Relaxed structures: CaCdAsI

A uniaxial stress strained CaCdAsI along [001]. Positive strain is tensile. Indices refer to the conventional cell of the ordered crystal (Pmm2). On the tetragonal axes of the simpler crystal in which Cd and Ca aren't told apart, [001] is of the type <001>. The atoms and the rest of the lattice relaxed, so that the only stress is the imposed one.

CaCdAsI (Pmm2), +1% uniaxial strain along [001], relaxed in PBEsol (VASP):
{"group": "Pmm2", "cell": {"a": 4.58, "b": 4.845, "c": 6.728}, "sites": [["As", "1c", 0.5, 0, 0.3338], ["Ca", "1d", 0.5, 0.5, 0.12], ["Cd", "1a", 0, 0, 0.4971], ["I", "1b", 0, 0.5, 0.813]]}

CaCdAsI (Pmm2), +2% uniaxial strain along [001], relaxed in PBEsol (VASP):
{"group": "Pmm2", "cell": {"a": 4.573, "b": 4.814, "c": 6.794}, "sites": [["As", "1c", 0.5, 0, 0.3345], ["Ca", "1d", 0.5, 0.5, 0.1189], ["Cd", "1a", 0, 0, 0.4969], ["I", "1b", 0, 0.5, 0.8135]]}

CaCdAsI (Pmm2), +3% uniaxial strain along [001], relaxed in PBEsol (VASP):
{"group": "Pmm2", "cell": {"a": 4.565, "b": 4.784, "c": 6.861}, "sites": [["As", "1c", 0.5, 0, 0.3351], ["Ca", "1d", 0.5, 0.5, 0.118], ["Cd", "1a", 0, 0, 0.4967], ["I", "1b", 0, 0.5, 0.814]]}

CaCdAsI (Pmm2), +3% uniaxial strain along [001], other dimensions held, relaxed in PBEsol (VASP):
{"group": "Pmm2", "cell": {"a": 4.586, "b": 4.878, "c": 6.861}, "sites": [["As", "1c", 0.5, 0, 0.3327], ["Ca", "1d", 0.5, 0.5, 0.1207], ["Cd", "1a", 0, 0, 0.4941], ["I", "1b", 0, 0.5, 0.8163]]}
